Relaxed point defects in NaPN2 (I-42d)

Each is one defect in a periodic cell, named by the atoms that it adds and removes. Nearby atoms may have rearranged, and its site needn't be the most stable one. Unless it was free, the lattice is the bulk crystal's, which may come from another functional.

Na in place of one N atom (N31Na17P16, charge +4), loosely relaxed in r2SCAN+rVV10:
64
Lattice="4.9529 4.9529 -6.9474 4.9529 4.9529 6.9474 4.9529 -4.9529 -6.9474" pbc="T T T"
N 8.697 0.672 -11.326
P 9.894 0.044 -10.427
N 10.578 1.225 -9.575
Na 7.515 0.106 -8.938
P 9.952 2.475 -8.695
N 8.697 1.831 -7.861
N 11.182 3.096 -7.832
N 6.25 3.153 -7.837
N 6.058 -2.012 -7.479
P 7.584 -2.064 -7.154
P 7.459 2.438 -7.017
Na 4.955 0.041 -6.876
Na 5.512 -3.968 -6.222
N 6.839 1.276 -6.077
N 8.157 3.695 -6.128
N 8.155 -1.141 -6.038
N 12.984 3.699 -6.018
Na 4.961 2.483 -5.267
Na 10.015 2.475 -5.272
P 12.37 4.957 -5.203
P 7.477 0.118 -5.144
P 7.638 4.55 -4.936
Na 4.732 -2.191 -4.827
N 6.133 4.438 -4.544
N 3.787 0.594 -4.4
N 6.292 -0.587 -4.294
N 8.719 0.721 -4.3
N 11.195 4.314 -4.254
N 8.657 5.502 -4.221
P 4.987 0.014 -3.481
P 10.004 4.934 -3.378
Na 7.474 7.413 -3.326
Na 7.474 2.394 -3.175
N 4.378 3.694 -2.699
N 4.379 -1.253 -2.638
N 5.561 1.225 -2.572
N 10.591 6.21 -2.601
N 10.573 1.241 -2.524
N 9.35 3.75 -2.46
Na 7.337 -0.058 -1.941
Na 2.53 -0.002 -1.92
P 5.005 2.499 -1.782
P 9.961 7.435 -1.76
P 9.872 2.427 -1.689
Na 7.475 4.998 -1.54
N 8.63 1.786 -0.861
N 3.644 1.938 -0.94
N 6.205 3.103 -0.899
N 8.737 6.873 -0.856
Na 9.38 -0.343 -0.585
Na 4.984 0.037 -0.139
P 7.397 2.454 0.024
Na 5.038 4.993 -0.009
P 7.457 7.434 0.002
N 8.047 3.691 0.845
N 6.859 6.174 0.829
N 6.755 1.23 0.893
P 7.465 4.949 1.708
Na 4.968 2.479 1.875
N 6.239 4.376 2.612
Na 7.476 7.375 3.311
Na 7.409 2.523 3.481
P 5.008 4.984 3.466
N 4.378 3.704 4.276

Na in place of one N atom (N31Na17P16, charge -2), loosely relaxed in r2SCAN+rVV10:
64
Lattice="4.9529 4.9529 -6.9474 4.9529 4.9529 6.9474 4.9529 -4.9529 -6.9474" pbc="T T T"
N 8.81 0.592 -11.286
N 10.604 1.268 -9.557
Na 7.61 0.233 -9.005
P 9.928 2.503 -8.701
N 6.681 -1.543 -8.302
N 8.682 1.868 -7.874
N 6.222 3.123 -7.83
N 11.149 3.154 -7.824
P 7.388 -2.231 -6.989
Na 9.916 0.092 -6.955
P 12.403 2.514 -6.974
P 7.465 2.457 -6.944
Na 9.958 4.971 -6.756
Na 5.365 -3.887 -6.18
N 8.161 -1.055 -6.072
N 6.78 1.25 -6.103
N 13.036 3.75 -6.092
N 8.158 3.553 -5.998
P 7.478 0.088 -5.199
Na 4.999 2.514 -5.215
P 7.458 4.826 -5.169
P 12.416 4.957 -5.142
Na 9.985 2.462 -5.024
Na 4.77 -2.189 -4.817
N 3.73 0.626 -4.417
N 6.241 -0.538 -4.287
N 8.673 0.703 -4.272
N 11.252 4.256 -4.254
N 8.761 5.493 -4.349
N 6.335 4.152 -4.082
P 4.94 0.08 -3.476
Na 2.558 2.453 -3.364
P 5.063 4.878 -3.392
P 9.966 4.878 -3.423
Na 7.525 2.405 -3.11
N 4.33 -1.226 -2.654
N 10.64 1.195 -2.606
N 5.475 1.294 -2.58
N 10.585 6.165 -2.591
N 4.343 3.742 -2.507
N 9.349 3.68 -2.537
Na 7.281 -0.144 -2.129
P 9.958 7.403 -1.792
Na 7.471 4.865 -1.65
Na 2.561 0.033 -1.591
P 4.899 2.492 -1.612
P 10.196 2.549 -1.547
N 8.138 1.521 -0.991
N 8.691 6.85 -0.907
Na 9.465 -0.192 -0.763
N 3.736 1.837 -0.696
N 6.055 3.139 -0.69
Na 10.004 4.893 -0.169
P 7.314 2.343 0.006
N 8.077 3.682 0.789
N 6.835 6.207 0.797
N 6.749 1.324 1.203
P 7.456 4.932 1.638
Na 4.864 2.506 1.662
N 6.187 4.349 2.485
Na 2.555 2.404 3.289
Na 7.337 2.518 3.358
P 5.016 4.996 3.437
N 4.389 3.656 4.217

Na in place of one N atom (N31Na17P16, charge -4), loosely relaxed in r2SCAN+rVV10:
64
Lattice="4.9529 4.9529 -6.9474 4.9529 4.9529 6.9474 4.9529 -4.9529 -6.9474" pbc="T T T"
N 8.461 0.616 -11.181
Na 7.474 -2.41 -10.32
Na 7.353 2.457 -10.144
N 10.486 1.176 -9.711
P 9.91 2.371 -8.82
Na 7.514 -0.035 -8.532
N 6.302 -1.768 -8.078
N 8.623 1.752 -8.097
N 11.244 2.965 -8.022
N 6.298 3.138 -7.716
Na 9.954 0.062 -7.153
P 7.378 -2.386 -6.964
Na 5.006 -0.107 -7.007
P 7.636 2.456 -6.952
Na 14.667 4.77 -6.922
N 8.122 -1.084 -6.199
N 6.875 1.242 -6.1
N 8.536 3.386 -6.147
N 12.806 3.707 -6.04
Na 8.827 5.375 -5.751
Na 4.929 2.361 -5.482
P 7.472 0.034 -5.238
P 12.246 4.967 -5.148
Na 10.055 2.412 -4.886
Na 4.67 -2.395 -4.817
N 6.207 -0.549 -4.358
N 3.706 0.65 -4.362
N 5.789 4.031 -4.429
N 11.046 4.38 -4.26
N 8.669 0.55 -4.231
Na 7.537 2.797 -4.047
N 8.825 5.963 -3.777
Na 7.341 -2.449 -3.526
P 4.968 0.056 -3.491
P 4.832 4.808 -3.547
P 9.927 5.071 -3.238
N 4.358 -1.216 -2.647
N 10.562 1.217 -2.615
N 5.569 1.265 -2.587
N 9.25 3.682 -2.568
N 4.223 3.773 -2.376
Na 7.382 4.942 -2.182
N 10.743 6.045 -2.161
Na 7.509 0.083 -2.014
P 4.953 2.522 -1.697
P 9.931 2.476 -1.742
P 10.032 7.374 -1.572
Na 2.44 0.058 -1.459
N 8.693 1.814 -0.853
N 6.246 3.136 -0.884
N 3.798 1.843 -0.766
N 8.768 6.813 -0.669
Na 5.191 -0.137 -0.512
P 7.445 2.462 -0.021
P 7.405 7.398 -0.009
N 6.725 1.237 0.827
N 8.062 3.697 0.883
N 6.759 6.155 0.866
P 1.553 1.214 1.105
Na 4.912 2.594 1.719
P 7.424 4.936 1.733
N 6.221 4.286 2.638
P 4.99 4.891 3.544
N 4.426 3.659 4.455

Na in place of one N atom (N31Na17P16, charge +3, atomic moments summing to 0.6 μB), loosely relaxed in r2SCAN+rVV10:
64
Lattice="4.9529 4.9529 -6.9474 4.9529 4.9529 6.9474 4.9529 -4.9529 -6.9474" pbc="T T T"
N 8.521 0.678 -11.242
P 9.848 0.075 -10.543
N 10.528 1.168 -9.558
Na 7.507 0.176 -9.017
P 9.93 2.44 -8.721
N 8.669 1.856 -7.86
N 11.151 3.057 -7.839
N 6.257 3.222 -7.836
N 6.063 -2.085 -7.339
P 7.608 -1.978 -7.172
P 7.462 2.495 -6.993
Na 14.481 4.765 -6.991
P 12.372 2.475 -6.921
Na 4.929 0.038 -6.839
N 8.216 -1.047 -6.09
N 6.82 1.311 -6.076
N 8.113 3.738 -6.106
N 12.866 3.679 -5.949
Na 9.956 2.487 -5.306
Na 4.946 -2.471 -5.155
P 7.48 0.163 -5.157
Na 4.955 2.509 -5.195
P 12.254 4.957 -5.154
N 5.97 4.768 -4.847
P 7.541 4.34 -4.712
N 6.293 -0.614 -4.373
N 3.768 0.587 -4.395
N 8.7 0.755 -4.274
N 11.071 4.326 -4.221
N 8.555 5.464 -4.119
P 5.006 -0.046 -3.535
P 9.919 0.081 -3.418
P 9.917 4.98 -3.301
Na 7.43 7.412 -3.322
Na 7.561 2.298 -2.975
N 4.44 3.65 -2.822
N 4.4 -1.309 -2.708
N 5.563 1.16 -2.578
N 10.532 6.312 -2.614
N 10.572 1.292 -2.479
Na 2.577 -0.022 -2.301
N 9.413 3.823 -2.254
P 5.02 2.486 -1.851
Na 7.356 -0.078 -1.736
P 9.931 7.522 -1.71
P 9.875 2.444 -1.574
Na 7.464 5.017 -1.553
N 3.616 1.982 -0.995
N 6.195 3.086 -0.921
N 8.605 1.782 -0.814
N 8.737 6.904 -0.792
Na 4.934 0.009 -0.115
Na 1.857 0.476 -0.085
Na 5.052 5.01 -0.123
P 7.357 2.436 0.049
N 6.825 6.143 0.829
N 6.67 1.213 0.883
N 7.996 3.649 0.913
P 7.43 4.937 1.728
Na 4.917 2.474 1.937
N 6.202 4.405 2.675
Na 7.437 7.422 3.265
Na 7.416 2.535 3.396
N 4.32 3.804 4.387

Na in place of one N atom (N31Na17P16, charge +1, atomic moments summing to 0.7 μB), loosely relaxed in r2SCAN+rVV10:
64
Lattice="4.9529 4.9529 -6.9474 4.9529 4.9529 6.9474 4.9529 -4.9529 -6.9474" pbc="T T T"
N 8.697 0.656 -11.29
Na 7.369 2.476 -10.246
N 10.57 1.313 -9.603
P 9.948 2.51 -8.661
Na 7.445 -0.013 -8.629
N 6.196 -1.847 -7.857
N 8.701 1.833 -7.857
N 6.252 3.06 -7.882
N 11.187 3.122 -7.795
P 7.467 2.434 -6.968
P 7.474 -2.378 -6.922
Na 4.985 -0.014 -6.935
Na 9.926 4.955 -6.89
Na 5.318 -3.717 -6.082
N 8.125 -1.102 -6.131
N 6.805 1.243 -6.08
N 13.064 3.723 -6.076
N 8.124 3.589 -6.038
P 7.468 0.049 -5.197
Na 9.971 2.441 -5.193
Na 4.981 2.495 -5.223
P 7.475 4.859 -5.239
P 12.411 4.956 -5.216
Na 4.649 -2.172 -4.606
N 11.189 4.293 -4.367
N 8.708 5.552 -4.391
N 6.253 -0.579 -4.282
N 3.753 0.629 -4.347
N 8.702 0.649 -4.307
N 6.198 4.325 -4.304
Na 7.442 2.494 -3.528
P 9.935 4.9 -3.517
P 4.991 0.078 -3.44
Na 2.519 2.473 -3.432
P 4.975 4.975 -3.441
N 9.292 3.652 -2.677
N 10.57 1.166 -2.559
N 5.592 1.325 -2.611
N 10.547 6.106 -2.605
N 4.372 -1.168 -2.548
N 4.339 3.78 -2.54
Na 7.372 0.002 -1.925
P 9.927 2.458 -1.774
Na 7.476 4.96 -1.784
P 9.944 7.354 -1.778
Na 2.545 0.025 -1.699
P 4.981 2.531 -1.699
N 8.695 1.824 -0.875
N 6.236 3.139 -0.851
N 8.706 6.805 -0.87
N 3.754 1.881 -0.824
Na 9.598 -0.302 -0.612
P 7.458 2.479 -0.001
Na 5.024 4.993 -0.028
P 7.472 7.434 0.005
N 6.838 1.242 0.867
N 8.112 3.713 0.858
N 6.851 6.194 0.865
Na 4.968 2.482 1.675
P 7.471 4.954 1.724
N 6.233 4.312 2.576
Na 2.548 2.454 3.428
P 4.996 4.924 3.444
N 4.373 3.646 4.277

Na in place of one N atom (N31Na17P16, charge -1, atomic moments summing to 0.5 μB), loosely relaxed in r2SCAN+rVV10:
64
Lattice="4.9529 4.9529 -6.9474 4.9529 4.9529 6.9474 4.9529 -4.9529 -6.9474" pbc="T T T"
N 8.767 0.604 -11.272
N 10.588 1.285 -9.568
Na 7.551 0.171 -8.875
P 9.929 2.503 -8.678
N 6.484 -1.593 -8.215
N 8.693 1.847 -7.852
N 6.239 3.083 -7.867
N 11.161 3.149 -7.809
P 7.333 -2.263 -6.955
Na 9.939 0.067 -6.945
P 7.461 2.437 -6.943
Na 9.914 4.957 -6.772
Na 5.347 -3.896 -6.097
N 8.123 -1.057 -6.098
N 6.762 1.246 -6.09
N 13.076 3.752 -6.121
N 8.14 3.53 -5.986
P 7.459 0.078 -5.196
Na 4.985 2.506 -5.2
P 7.439 4.818 -5.199
P 12.433 4.948 -5.184
Na 9.98 2.44 -5.093
Na 4.782 -2.191 -4.726
N 3.731 0.644 -4.355
N 8.739 5.494 -4.378
N 8.676 0.682 -4.287
N 11.229 4.273 -4.332
N 6.248 -0.531 -4.246
N 6.291 4.181 -4.102
P 9.949 4.868 -3.471
P 4.953 0.08 -3.43
P 5.031 4.897 -3.385
Na 7.483 2.421 -3.251
Na 2.513 2.478 -3.326
N 4.328 -1.213 -2.608
N 10.595 1.164 -2.596
N 9.312 3.648 -2.612
N 10.572 6.134 -2.62
N 5.514 1.291 -2.528
N 4.322 3.755 -2.484
Na 7.332 -0.061 -2.011
Na 7.47 4.912 -1.758
P 9.958 7.374 -1.807
Na 2.55 0.04 -1.583
P 4.908 2.506 -1.604
P 10.046 2.462 -1.646
N 8.481 1.76 -0.987
N 8.693 6.828 -0.919
Na 9.558 -0.234 -0.739
N 3.716 1.874 -0.702
N 6.141 3.138 -0.745
Na 9.985 4.922 -0.153
P 7.418 2.444 -0.003
P 7.468 7.458 -0.031
N 8.13 3.716 0.822
N 6.859 6.213 0.824
N 6.831 1.283 1.009
Na 4.891 2.479 1.61
P 7.475 4.961 1.681
N 6.202 4.334 2.491
Na 2.558 2.42 3.31
Na 7.348 2.507 3.434
P 5.001 4.957 3.418
N 4.382 3.642 4.221

Na in place of one N atom (N31Na17P16, charge -3, atomic moments summing to 0.6 μB), loosely relaxed in r2SCAN+rVV10:
64
Lattice="4.9529 4.9529 -6.9474 4.9529 4.9529 6.9474 4.9529 -4.9529 -6.9474" pbc="T T T"
N 8.446 0.677 -11.226
P 9.783 -0.039 -10.561
Na 7.381 2.471 -10.125
N 10.499 1.176 -9.709
P 9.908 2.37 -8.822
Na 7.492 -0.151 -8.559
N 8.627 1.712 -8.102
N 11.238 2.959 -8.021
N 6.209 -1.862 -7.77
N 6.292 3.11 -7.729
Na 14.584 4.745 -7.086
P 7.64 2.452 -6.974
Na 5.006 -0.046 -6.934
P 12.354 2.461 -6.947
N 8.505 3.465 -6.221
N 8.182 -1.126 -6.118
N 6.913 1.241 -6.082
N 12.799 3.73 -6.035
Na 9.064 5.437 -5.81
Na 4.972 2.441 -5.441
P 7.512 0.038 -5.207
P 12.212 4.981 -5.151
Na 4.711 -2.363 -5
Na 10.017 2.435 -4.951
N 5.865 4.329 -4.634
N 6.236 -0.579 -4.367
N 3.749 0.643 -4.426
N 8.697 0.598 -4.205
N 11.042 4.359 -4.231
Na 7.575 3 -4.052
N 8.714 5.815 -3.788
Na 7.329 -2.471 -3.531
P 4.979 0.033 -3.532
Na 2.483 2.461 -3.422
P 9.89 5.023 -3.219
N 4.367 -1.227 -2.67
N 5.579 1.26 -2.644
N 4.27 3.716 -2.607
N 10.561 1.202 -2.503
N 9.284 3.665 -2.462
N 10.716 6.046 -2.209
Na 7.503 0.087 -2.076
Na 7.43 5.023 -1.943
P 4.955 2.517 -1.777
P 9.903 2.438 -1.623
P 10.026 7.367 -1.581
Na 2.454 0.018 -1.426
N 6.215 3.143 -0.942
N 8.625 1.778 -0.801
N 3.78 1.86 -0.849
N 8.764 6.829 -0.665
Na 5.185 -0.12 -0.639
Na 4.999 4.991 -0.154
P 7.368 2.46 -0.018
P 2.509 2.485 0.104
N 6.621 1.248 0.847
N 7.997 3.703 0.856
N 6.753 6.175 0.876
P 1.522 0.91 1.185
P 7.422 4.948 1.729
Na 4.919 2.607 1.993
N 6.251 4.336 2.687
P 5.007 4.921 3.578
N 4.42 3.634 4.417

P in place of one Na atom (N32Na15P17, charge +4), loosely relaxed in r2SCAN+rVV10:
64
Lattice="4.9529 4.9529 -6.9474 4.9529 4.9529 6.9474 4.9529 -4.9529 -6.9474" pbc="T T T"
N 8.626 0.598 -11.189
Na 7.441 -2.426 -10.408
Na 7.414 2.452 -10.393
N 10.539 1.174 -9.494
Na 7.42 0.059 -8.835
P 9.918 2.467 -8.722
N 8.553 1.928 -7.972
N 6.262 -1.751 -7.942
N 6.123 3.268 -7.84
N 11.082 3.069 -7.749
P 7.466 -2.416 -7.083
Na 9.903 0.009 -7.047
P 7.44 2.504 -6.959
P 12.324 2.456 -6.895
Na 9.92 4.958 -6.872
Na 4.975 0.013 -6.831
N 8.042 -1.296 -6.071
N 6.841 1.266 -6.119
N 8.066 3.698 -6.091
N 12.961 3.693 -6.019
Na 4.923 2.499 -5.262
Na 9.892 2.495 -5.26
P 7.458 0.018 -5.235
P 7.373 4.86 -5.232
P 12.385 4.979 -5.174
Na 4.921 -2.503 -5.117
N 6.206 -0.588 -4.421
N 6.14 4.324 -4.379
N 11.102 4.378 -4.357
N 8.564 5.603 -4.396
N 8.733 0.623 -4.348
N 3.716 0.661 -4.279
Na 7.346 -2.455 -3.469
P 5.011 0.016 -3.506
Na 7.388 2.437 -3.532
P 9.842 4.977 -3.526
P 4.94 4.92 -3.442
N 4.447 -1.311 -2.744
N 9.258 3.624 -2.709
N 5.627 1.2 -2.576
N 4.364 3.684 -2.56
N 10.433 6.19 -2.576
N 10.493 0.969 -2.167
Na 2.741 -0.025 -1.962
P 5.017 2.442 -1.731
P 9.917 2.576 -1.701
Na 7.455 4.933 -1.728
P 9.775 7.409 -1.741
Na 7.414 0.015 -1.56
N 3.754 1.821 -0.862
N 6.269 3.079 -0.878
N 8.642 6.803 -0.777
N 8.773 1.898 -0.729
P 0.423 0.247 -0.509
P 7.438 2.516 0.092
N 1.676 1.037 0.508
N 6.84 1.239 0.877
N 8.056 3.737 0.945
N 6.778 6.197 0.955
Na 4.952 2.48 1.709
P 7.44 4.97 1.814
N 6.227 4.341 2.733
P 4.908 4.835 3.493
N 4.201 3.656 4.33

P in place of one Na atom (N32Na15P17, charge +2), loosely relaxed in r2SCAN+rVV10:
64
Lattice="4.9529 4.9529 -6.9474 4.9529 4.9529 6.9474 4.9529 -4.9529 -6.9474" pbc="T T T"
N 8.605 0.563 -11.251
Na 7.388 2.487 -10.336
Na 12.414 2.52 -10.342
N 10.536 1.246 -9.631
Na 7.4 0.095 -8.852
P 9.918 2.463 -8.708
N 6.33 -1.744 -7.984
N 8.684 1.818 -7.858
N 6.229 3.071 -7.893
N 11.146 3.06 -7.824
P 7.473 -2.38 -7.044
P 7.43 2.425 -7.013
Na 9.892 4.897 -6.984
Na 4.944 -0.03 -6.929
P 5.011 -4.353 -6.766
N 6.815 1.199 -6.134
N 8.024 3.682 -6.123
N 8.035 -1.3 -6.015
N 12.89 3.588 -5.959
Na 4.947 2.495 -5.445
Na 9.928 2.445 -5.307
P 7.429 0.007 -5.208
P 7.359 4.836 -5.239
P 12.32 4.864 -5.186
Na 4.906 -2.4 -4.804
N 3.731 0.633 -4.352
N 8.692 0.64 -4.39
N 6.113 4.284 -4.398
N 8.528 5.576 -4.41
N 6.21 -0.599 -4.328
N 11.035 4.337 -4.333
Na 2.561 2.508 -3.565
Na 7.394 2.455 -3.561
P 4.965 0.017 -3.47
P 9.906 0.009 -3.503
P 4.942 4.916 -3.45
P 9.798 4.989 -3.501
N 10.559 1.299 -2.688
N 10.417 6.248 -2.698
N 4.343 -1.24 -2.619
N 5.602 1.221 -2.58
N 9.202 3.733 -2.575
N 4.377 3.721 -2.503
Na 2.476 -0.005 -1.804
P 10.044 2.566 -1.848
P 5.013 2.444 -1.712
Na 7.396 4.981 -1.666
P 9.873 7.476 -1.747
Na 7.446 -0.001 -1.638
N 6.34 3.026 -0.894
N 8.679 6.825 -0.856
N 3.77 1.835 -0.802
N 9.04 1.812 -0.637
Na 4.924 4.887 -0.02
P 7.407 7.372 0.006
P 7.451 2.44 0.116
N 1.629 1.19 0.642
N 6.839 1.137 0.814
N 6.806 6.073 0.795
N 8.102 3.628 0.972
Na 4.957 2.429 1.775
P 7.44 4.928 1.758
N 6.203 4.306 2.625
N 4.312 3.784 4.361

P in place of one Na atom (N32Na15P17, charge +3, atomic moments summing to 0.7 μB), loosely relaxed in r2SCAN+rVV10:
64
Lattice="4.9529 4.9529 -6.9474 4.9529 4.9529 6.9474 4.9529 -4.9529 -6.9474" pbc="T T T"
N 8.563 0.58 -11.181
Na 7.395 2.488 -10.334
N 10.56 1.219 -9.613
Na 7.429 0.104 -8.903
P 9.942 2.442 -8.724
N 6.305 -1.666 -7.992
N 6.248 3.003 -7.977
N 8.69 1.818 -7.867
N 11.154 3.03 -7.799
P 7.462 -2.37 -7.065
P 7.454 2.433 -7.013
Na 9.921 4.928 -6.963
Na 4.989 -0.016 -6.741
N 8.005 3.728 -6.2
N 6.869 1.256 -6.066
N 8.046 -1.28 -6.029
N 12.933 3.637 -5.986
Na 4.941 2.503 -5.372
Na 9.858 2.452 -5.36
P 7.314 4.879 -5.319
P 7.459 0.017 -5.185
P 12.345 4.93 -5.18
Na 4.915 -2.486 -4.94
N 6.084 4.323 -4.464
N 8.523 5.584 -4.478
N 6.213 -0.596 -4.352
N 11.035 4.311 -4.422
N 8.721 0.628 -4.289
N 3.74 0.665 -4.274
Na 7.34 2.463 -3.606
P 9.787 4.958 -3.607
Na 7.41 -2.464 -3.491
Na 2.532 2.528 -3.475
P 4.931 4.925 -3.477
P 4.999 0.011 -3.448
N 9.203 3.646 -2.729
N 10.379 6.16 -2.698
N 4.391 -1.27 -2.636
N 4.402 3.697 -2.552
N 5.636 1.202 -2.534
N 10.456 1.05 -2.168
Na 2.635 -0.047 -1.795
P 9.962 2.66 -1.753
P 9.845 7.366 -1.753
P 5.034 2.461 -1.71
Na 7.438 4.968 -1.737
Na 7.421 -0.008 -1.606
N 6.318 3.085 -0.862
N 3.761 1.865 -0.838
N 8.711 6.773 -0.755
N 8.903 1.94 -0.646
P 10.086 0.569 -0.419
Na 4.957 4.913 -0.058
P 7.412 7.368 0.038
P 7.443 2.498 0.135
N 1.621 1.188 0.539
N 6.84 1.185 0.831
N 6.801 6.151 0.928
N 8.056 3.691 1.022
Na 4.961 2.468 1.748
P 7.45 4.967 1.847
N 6.23 4.375 2.768
P 4.911 4.853 3.545
N 4.241 3.65 4.363

P in place of one Na atom (N32Na15P17, charge +1, atomic moments summing to 0.6 μB), loosely relaxed in r2SCAN+rVV10:
64
Lattice="4.9529 4.9529 -6.9474 4.9529 4.9529 6.9474 4.9529 -4.9529 -6.9474" pbc="T T T"
N 8.522 0.547 -11.107
P 9.863 -0.031 -10.368
Na 12.406 2.523 -10.351
Na 7.385 2.504 -10.324
N 10.534 1.246 -9.594
Na 7.404 0.094 -8.829
P 9.926 2.469 -8.682
N 6.329 -1.781 -7.997
N 6.262 3.032 -7.929
N 8.715 1.827 -7.798
N 11.166 3.082 -7.816
P 7.465 -2.428 -7.033
Na 4.957 -0.047 -6.954
P 7.431 2.43 -6.995
P 5.014 -4.397 -6.925
Na 9.901 4.887 -6.915
N 6.8 1.196 -6.129
N 7.991 3.69 -6.094
N 8.037 -1.298 -6.046
N 12.912 3.597 -5.927
Na 4.963 2.508 -5.434
Na 9.918 2.428 -5.307
P 7.416 -0.013 -5.225
P 7.328 4.887 -5.234
P 12.33 4.883 -5.152
Na 4.908 -2.493 -4.863
N 8.67 0.625 -4.4
N 6.079 4.312 -4.39
N 10.989 4.331 -4.391
N 8.518 5.597 -4.395
N 6.19 -0.625 -4.346
N 3.721 0.637 -4.332
Na 2.568 2.534 -3.552
Na 7.392 2.474 -3.579
P 4.962 0.004 -3.468
P 9.906 0.017 -3.525
P 9.787 4.986 -3.521
N 10.558 1.327 -2.768
N 10.417 6.238 -2.713
N 4.34 -1.244 -2.602
N 5.618 1.21 -2.583
N 9.197 3.747 -2.584
N 4.388 3.704 -2.471
P 10.024 2.555 -1.868
Na 2.443 0.012 -1.778
P 9.892 7.469 -1.762
P 5.029 2.43 -1.693
Na 7.399 4.991 -1.669
Na 7.46 0.009 -1.643
N 6.345 3.032 -0.881
N 3.79 1.809 -0.789
N 8.696 6.842 -0.847
N 8.964 1.842 -0.721
Na 4.935 4.88 -0.024
P 7.425 7.394 0.022
P 7.497 2.446 0.092
N 1.679 1.225 0.722
N 6.884 1.152 0.822
N 6.818 6.086 0.794
N 8.123 3.651 0.957
Na 4.968 2.428 1.75
P 7.448 4.93 1.751
N 6.196 4.301 2.596
N 4.328 3.784 4.349

One Na vacancy (N80Na39P40, charge -1), relaxed in r2SCAN+rVV10:
159
Lattice="9.9058 4.9529 -6.9474 -4.9529 9.9058 -6.9474 9.9058 4.9529 6.9474" pbc="T T T"
N 6.21 14.242 -11.247
Na 2.498 12.398 -10.453
Na 7.418 12.373 -10.434
N 0.633 11.156 -9.561
N 5.583 11.137 -9.54
N 4.33 13.618 -9.538
N 9.283 13.609 -9.55
Na 2.48 9.909 -8.696
Na 7.443 9.899 -8.686
P 4.956 12.38 -8.679
P 9.91 12.376 -8.679
Na 7.425 14.849 -8.699
P 9.902 17.327 -8.69
N 8.663 6.843 -7.821
N 6.182 8.063 -7.816
N 3.716 11.749 -7.813
N 8.673 11.748 -7.809
N -1.226 11.765 -7.817
N 6.197 13.005 -7.812
N 11.146 13.007 -7.807
N 8.661 16.704 -7.824
P 7.431 7.439 -6.956
Na -0.016 9.9 -6.956
P 2.475 12.378 -6.952
Na 4.955 9.909 -6.95
Na 9.912 9.89 -6.939
P 7.433 12.381 -6.944
P 12.382 12.382 -6.935
Na 9.903 14.86 -6.946
P 12.372 17.337 -6.94
N 6.815 6.202 -6.078
N -1.862 8.657 -6.078
N 3.102 8.666 -6.088
N 8.047 8.68 -6.08
N 1.842 11.138 -6.087
N 6.799 11.15 -6.072
N 11.754 11.144 -6.068
N 3.099 13.615 -6.083
N 8.063 13.622 -6.083
N 13.011 13.62 -6.068
N 11.749 16.088 -6.079
N 12.969 18.569 -6.075
Na 9.877 7.284 -5.409
Na 14.889 17.482 -5.41
P 7.443 4.957 -5.215
Na -0.006 7.423 -5.222
Na 4.959 7.435 -5.222
P -2.49 9.902 -5.215
P 2.47 9.901 -5.217
P 7.422 9.909 -5.206
P 12.381 9.901 -5.203
Na -0.006 12.369 -5.21
Na 4.943 12.387 -5.197
Na 9.903 12.385 -5.2
P 7.432 14.862 -5.216
P 12.384 14.863 -5.203
N 11.124 9.263 -4.362
N 6.193 14.236 -4.358
N 8.675 15.488 -4.356
N 13.64 15.502 -4.361
N 6.187 4.344 -4.344
N -1.227 5.577 -4.343
N 3.716 5.59 -4.346
N 8.648 5.57 -4.299
N 1.237 9.269 -4.347
N 6.179 9.281 -4.344
N -1.235 10.515 -4.343
N 3.704 10.529 -4.345
N 8.656 10.538 -4.335
N 13.614 10.53 -4.323
N 11.151 14.234 -4.323
P 0.011 4.95 -3.471
P 4.956 4.963 -3.477
P 9.906 4.953 -3.464
Na 2.477 7.429 -3.474
Na 7.441 7.438 -3.487
Na 12.361 7.414 -3.505
P -0.003 9.895 -3.477
P 4.943 9.908 -3.471
P 9.897 9.899 -3.481
P 14.865 9.897 -3.467
Na 2.468 12.394 -3.461
Na 12.382 12.382 -3.474
P 9.899 14.867 -3.467
P 14.867 14.865 -3.481
Na 7.414 12.404 -3.443
N -0.609 3.718 -2.605
N 4.329 3.726 -2.605
N 0.638 6.19 -2.601
N 5.577 6.202 -2.602
N 10.529 6.194 -2.591
N 4.316 8.668 -2.602
N 9.276 8.675 -2.592
N 14.226 8.656 -2.613
N 0.624 11.133 -2.605
N 5.562 11.141 -2.605
N 15.502 11.124 -2.587
N 10.531 11.151 -2.625
N 4.336 13.601 -2.649
N 9.263 13.64 -2.587
N 14.234 13.614 -2.625
Na 7.434 4.963 -1.752
P 0.004 2.462 -1.733
P 4.957 2.484 -1.742
Na 2.482 4.947 -1.727
P 4.949 7.436 -1.731
P 9.903 7.432 -1.732
Na 2.47 9.911 -1.727
Na 7.416 9.912 -1.738
Na 12.379 9.901 -1.748
P 4.948 12.396 -1.733
P 9.901 12.384 -1.745
P 14.863 12.38 -1.745
Na 17.48 9.876 -1.541
Na 7.283 14.887 -1.538
N 1.249 3.091 -0.87
N 6.197 3.108 -0.876
N 3.713 6.804 -0.86
N 8.661 6.807 -0.865
N 16.084 8.046 -0.868
N 6.185 8.064 -0.861
N 11.142 8.062 -0.864
N 8.676 11.749 -0.869
N 3.703 11.767 -0.871
N 13.62 11.754 -0.881
N 6.194 12.968 -0.872
N 11.144 13.011 -0.879
P 2.486 2.474 0.007
Na 4.956 4.951 0.001
Na 9.906 4.953 0
P 7.426 7.431 0.004
P 12.384 7.433 -0.004
Na 4.947 9.922 0.008
Na 9.904 9.903 -0.002
Na 14.875 9.912 -0.009
P 7.427 12.373 -0.008
P 12.382 12.382 -0.013
N 1.891 1.242 0.872
N 3.11 3.723 0.868
N 6.797 6.189 0.864
N 11.76 6.197 0.864
N 8.061 8.662 0.876
N 13.017 8.673 0.86
N 6.813 11.132 0.868
N 11.757 11.146 0.859
P 7.427 4.95 1.732
Na 4.957 7.426 1.748
Na 14.865 7.442 1.737
P 7.437 9.902 1.742
P 12.389 9.91 1.731
Na 9.916 7.425 1.751
N 6.184 4.323 2.591
N 8.665 5.576 2.59
N 6.203 9.273 2.612
N 11.155 9.282 2.602
P 9.906 4.953 3.463
Na 7.445 7.408 3.505
Na 12.391 7.418 3.487
N 10.523 6.21 4.299
